Relaxed crystal structures

CdSnAsP (Cc), relaxed in r2SCAN:
{"group": "Cc", "cell": {"a": 8.54, "b": 8.536, "c": 7.3, "beta": 126.14}, "sites": [["Cd", "4a", 0, 0.115, 0], ["Sn", "4a", 0.011, 0.3719, 0.4996], ["As", "4a", 0.3846, 0.1251, 0.2503], ["P", "4a", 0.3782, 0.3692, 0.7488]]}
